Relaxed point defects in CsZn3CdGa3Al2Te3Se9 (P1)

Each is one defect in a periodic cell, named by the atoms that it adds and removes. Nearby atoms may have rearranged, and its site needn't be the most stable one. Unless it was free, the lattice is the bulk crystal's, which may come from another functional.

Al in place of one Cs atom (Al7Cd3Cs2Ga9Se27Te9Zn9, charge +2), loosely relaxed in r2SCAN+rVV10:
66
Lattice="-5.3335 4.8033 7.7774 -6.2726 3.6763 -7.8672 -8.8351 -12.2209 7.871" pbc="T T T"
Al -7.204 0.435 -4.48
Zn -8.856 5.397 -2.661
Se -6.361 1.714 -2.547
Ga -4.501 0.377 -1.862
Se -9.726 3.281 -1.783
Te -10.525 -3.003 -1.316
Te -5.787 -1.597 -0.668
Ga -8.897 -4.633 -0.251
Ga -11.605 3.729 -0.336
Te -12.369 1.4 0.524
Cd -12.549 -3.047 0.56
Al -6.3 0.614 0.639
Te -3.649 1.485 0.559
Se -13.547 -5.419 1.232
Se -7.272 2.93 1.189
Se -10.688 4.957 1.695
Se -7.955 -3.477 1.785
Ga -14.407 1.921 2.179
Ga -11.696 -6.507 2.339
Se -11.442 -1.728 2.53
Se -2.499 -1.685 2.521
Ga -5.449 2.237 2.712
Al -9.119 3.498 2.84
Se -12.446 -8.737 2.87
Al -15.17 -4.937 2.934
Al -6.339 -4.934 2.919
Se -15.171 -0.237 2.852
Se -6.199 -0.062 2.999
Al -9.826 -3.222 3.361
Se -16.052 -7.089 3.466
Se -7.138 -7.087 3.493
Se -9.959 1.406 3.462
Zn -13.369 -1.422 4.021
Zn -4.326 -1.553 4.136
Se -13.581 3.235 4.065
Se -10.72 -5.305 4.181
Se -4.369 3.381 4.38
Zn -14.182 -8.305 4.504
Se -7.953 4.804 4.526
Zn -8.205 0.19 4.629
Zn -16.838 0.311 4.552
Se -14.252 -3.659 4.745
Se -5.366 -3.675 4.727
Zn -11.916 1.686 4.894
Zn -8.895 -6.749 5.131
Se -9.046 -1.989 5.31
Se -17.885 -1.879 5.297
Se -12.402 -0.372 6.041
Se -9.68 -8.949 6.11
Ga -7.236 -3.292 6.221
Ga -16.128 -3.239 6.214
Te -13.193 -6.844 6.425
Te -7.035 1.663 6.445
Te -8.389 -5.349 7.247
Te -17.265 -5.335 7.274
Ga -11.491 -8.349 7.554
Cs -11.65 -3.646 7.823
Cs -8.937 -12.122 7.942
Cd -15.14 -6.728 8.33
Te -15.067 -2.168 8.382
Cd -8.977 1.698 8.435
Se -10.017 -0.622 8.99
Se -10.597 -7.251 9.62
Se -14.067 -5.468 10.333
Al -12.35 -6.792 11.252
Zn -15.977 -5.028 11.84

Al in place of one Cs atom (Al7Cd3Cs2Ga9Se27Te9Zn9, charge +1, atomic moments summing to 0.4 μB), relaxed in r2SCAN+rVV10:
66
Lattice="-5.3335 4.8033 7.7774 -6.2726 3.6763 -7.8672 -8.8351 -12.2209 7.871" pbc="T T T"
Al -7.136 0.488 -4.466
Zn -8.971 5.493 -2.792
Se -6.414 1.804 -2.564
Se -9.674 3.341 -1.814
Ga -4.589 0.593 -1.662
Te -10.523 -2.987 -1.349
Te -5.613 -1.652 -0.676
Ga -8.915 -4.668 -0.373
Ga -11.5 3.787 -0.324
Te -12.292 1.444 0.527
Cd -12.521 -3.022 0.565
Te -3.532 1.544 0.551
Al -7.486 -1.1 1.131
Se -7.412 3.031 1.147
Se -13.536 -5.369 1.229
Se -10.641 4.997 1.719
Se -7.964 -3.514 1.827
Ga -14.302 1.957 2.219
Ga -5.496 2.12 2.243
Ga -11.709 -6.473 2.356
Se -11.407 -1.687 2.528
Se -2.474 -1.679 2.52
Se -15.133 -0.198 2.847
Se -12.435 -8.692 2.877
Al -15.195 -4.891 2.913
Al -9.001 3.593 2.886
Al -6.189 -4.919 2.981
Se -6.181 -0.155 3.002
Se -16.043 -7.04 3.435
Se -7.126 -7.025 3.481
Al -9.856 -3.171 3.457
Se -9.852 1.454 3.455
Zn -13.365 -1.416 4.013
Zn -4.297 -1.483 4.13
Se -13.452 3.239 4.091
Se -4.535 3.265 4.125
Se -10.715 -5.271 4.203
Zn -14.192 -8.271 4.509
Zn -16.853 0.288 4.514
Zn -8.078 0.264 4.617
Se -14.24 -3.637 4.73
Se -8.044 4.888 4.689
Se -5.299 -3.635 4.772
Zn -11.722 1.724 4.977
Zn -8.879 -6.716 5.14
Se -17.912 -1.902 5.226
Se -8.993 -1.923 5.335
Se -12.37 -0.386 6.024
Se -9.661 -8.868 6.083
Ga -16.148 -3.236 6.167
Ga -7.191 -3.246 6.246
Te -13.236 -6.841 6.482
Te -6.939 1.696 6.465
Te -17.284 -5.306 7.186
Te -8.351 -5.308 7.25
Ga -11.473 -8.331 7.565
Cs -8.898 -12.072 7.874
Cs -11.656 -3.663 7.869
Cd -15.25 -6.797 8.383
Te -15.089 -2.142 8.362
Cd -8.88 1.689 8.418
Se -9.943 -0.622 9.018
Se -10.6 -7.177 9.621
Se -14.1 -5.423 10.31
Al -12.451 -6.864 11.199
Zn -15.992 -5.059 11.863

Al in place of one Cd atom (Al7Cd2Cs3Ga9Se27Te9Zn9, charge +1), loosely relaxed in r2SCAN+rVV10:
66
Lattice="-5.3335 4.8033 7.7774 -6.2726 3.6763 -7.8672 -8.8351 -12.2209 7.871" pbc="T T T"
Al -7.153 0.487 -4.435
Zn -8.918 5.48 -2.791
Se -6.353 1.782 -2.551
Se -9.679 3.33 -1.806
Ga -4.577 0.459 -1.623
Te -10.648 -3.2 -1.221
Te -5.708 -1.618 -0.6
Ga -11.499 3.834 -0.318
Ga -8.798 -4.719 -0.221
Cs -8.957 0.093 -0.023
Te -12.418 1.519 0.547
Al -12.468 -3.097 0.626
Te -3.515 1.518 0.57
Se -7.317 3.097 1.232
Se -13.415 -5.249 1.254
Se -7.922 -3.512 1.794
Se -10.642 4.972 1.757
Ga -14.375 2.021 2.307
Ga -5.469 1.995 2.336
Ga -11.598 -6.509 2.392
Se -11.487 -1.866 2.43
Se -2.485 -1.699 2.55
Se -12.423 -8.688 2.878
Al -15.177 -4.868 2.943
Se -15.143 -0.181 2.882
Se -6.212 -0.215 2.885
Al -8.976 3.57 2.913
Al -6.241 -4.899 2.97
Se -15.973 -7.039 3.426
Al -9.754 -3.265 3.38
Se -9.811 1.404 3.439
Se -7.121 -7.034 3.508
Zn -13.404 -1.393 4.071
Zn -4.404 -1.349 4.074
Se -13.423 3.219 4.163
Se -4.498 3.23 4.169
Se -10.662 -5.297 4.26
Zn -14.159 -8.287 4.549
Zn -16.925 0.189 4.5
Zn -7.949 0.208 4.539
Se -8.017 4.871 4.698
Se -14.212 -3.639 4.761
Se -5.293 -3.616 4.767
Zn -11.568 1.786 5.066
Zn -8.854 -6.792 5.185
Se -17.91 -1.964 5.28
Se -9.009 -1.991 5.294
Se -12.349 -0.374 6.014
Se -9.651 -8.92 6.098
Ga -16.13 -3.281 6.206
Ga -7.168 -3.248 6.239
Te -13.172 -6.846 6.499
Te -6.967 1.676 6.463
Te -17.245 -5.359 7.219
Te -8.148 -5.432 7.337
Ga -11.464 -8.394 7.593
Cs -8.892 -12.124 7.907
Cs -11.525 -3.69 7.882
Cd -15.164 -6.769 8.419
Te -15.024 -2.222 8.387
Cd -8.958 1.785 8.376
Se -9.952 -0.586 9.04
Se -10.578 -7.192 9.64
Se -14.035 -5.424 10.364
Al -12.428 -6.919 11.237
Zn -15.985 -5.105 11.861

Al in place of one Zn atom (Al7Cd3Cs3Ga9Se27Te9Zn8, charge +1), relaxed in r2SCAN+rVV10:
66
Lattice="-5.3335 4.8033 7.7774 -6.2726 3.6763 -7.8672 -8.8351 -12.2209 7.871" pbc="T T T"
Al -7.15 0.475 -4.444
Zn -8.937 5.447 -2.74
Se -6.36 1.773 -2.54
Se -9.691 3.301 -1.792
Ga -4.6 0.481 -1.571
Te -10.537 -3.156 -1.341
Te -5.69 -1.622 -0.592
Ga -8.801 -4.678 -0.254
Ga -11.52 3.802 -0.318
Cs -8.976 0.04 0.026
Cs -0.084 0.044 0.087
Te -12.412 1.495 0.546
Cd -12.521 -3.076 0.578
Te -3.501 1.52 0.596
Se -7.306 3.091 1.216
Se -13.515 -5.452 1.257
Se -10.637 4.991 1.739
Se -7.926 -3.515 1.8
Ga -11.615 -6.483 2.345
Ga -14.358 1.987 2.309
Ga -5.472 1.99 2.355
Se -11.392 -1.728 2.516
Se -2.488 -1.706 2.562
Se -15.102 -0.225 2.846
Se -6.203 -0.215 2.888
Al -8.972 3.597 2.873
Se -12.358 -8.725 2.967
Al -15.154 -4.931 2.953
Al -6.255 -4.905 2.965
Al -9.765 -3.2 3.387
Se -15.991 -7.081 3.496
Se -7.097 -7.066 3.482
Se -9.789 1.465 3.462
Zn -13.308 -1.374 4.048
Zn -4.421 -1.392 4.088
Se -10.69 -5.277 4.2
Se -13.397 3.216 4.151
Se -4.5 3.222 4.187
Zn -16.847 0.207 4.487
Zn -7.949 0.211 4.536
Zn -14.169 -8.294 4.616
Se -14.209 -3.63 4.734
Se -8.002 4.914 4.707
Se -5.306 -3.639 4.775
Zn -8.837 -6.698 5.113
Zn -11.577 1.763 5.081
Se -17.899 -1.95 5.258
Se -8.988 -1.939 5.301
Se -12.314 -0.388 6.046
Se -9.67 -8.899 6.063
Ga -16.108 -3.259 6.186
Ga -7.203 -3.252 6.229
Te -13.156 -6.805 6.516
Te -6.964 1.674 6.465
Te -17.252 -5.323 7.223
Te -8.336 -5.343 7.252
Ga -11.492 -8.384 7.629
Cs -11.567 -3.593 7.823
Cd -15.203 -6.779 8.365
Te -15.03 -2.2 8.369
Cd -8.946 1.762 8.389
Se -9.934 -0.59 9.064
Se -10.573 -7.21 9.649
Se -14.1 -5.456 10.398
Al -12.405 -6.941 11.265
Al -15.964 -5.126 11.898
